Relaxed surfaces of OsIr2 (P-3m1)

Miller indices refer to the conventional cell with roughly a = 2.7 Å, c = 6.6 Å. A slab's termination, or an adsorbate's site, needn't be the most stable one. Unless it was free, the lattice is the bulk crystal's, which may come from another functional.

A (0001) slab (4 Ir and 2 Os atoms), relaxed in r2SCAN+rVV10:
6
Lattice="2.7046 0 0 -1.3523 2.3422 0 0 0 25.3861" pbc="T T F"
Ir 1.352 0.781 7.231
Os 0 0 9.376
Ir 0 1.561 11.545
Ir 1.352 0.781 13.841
Os 0 0 16.01
Ir 0 1.561 18.155

A (01-11) slab (14 Ir and 7 Os atoms), relaxed in r2SCAN+rVV10:
21
Lattice="2.7046 0 0 -1.3523 7.0462 0 0 0 27.6575" pbc="T T F"
Ir 1.353 2.308 7.239
Ir 0.001 4.728 7.248
Os 1.353 7.037 7.29
Os 1.353 0.791 9.38
Ir -0.001 3.094 9.432
Ir 1.353 5.503 9.399
Os 0 1.556 11.623
Ir 1.352 3.871 11.624
Ir 0.001 6.287 11.593
Ir 0.001 0.018 13.819
Os 1.352 2.336 13.829
Ir -0.001 4.653 13.839
Ir 1.352 0.801 16.034
Os 0 3.116 16.034
Ir 1.352 5.431 16.065
Ir 0.001 1.578 18.226
Os 1.352 3.881 18.277
Ir -0.001 6.215 18.259
Ir 1.352 2.363 20.418
Os 0 4.681 20.367
Ir 1.351 6.99 20.41
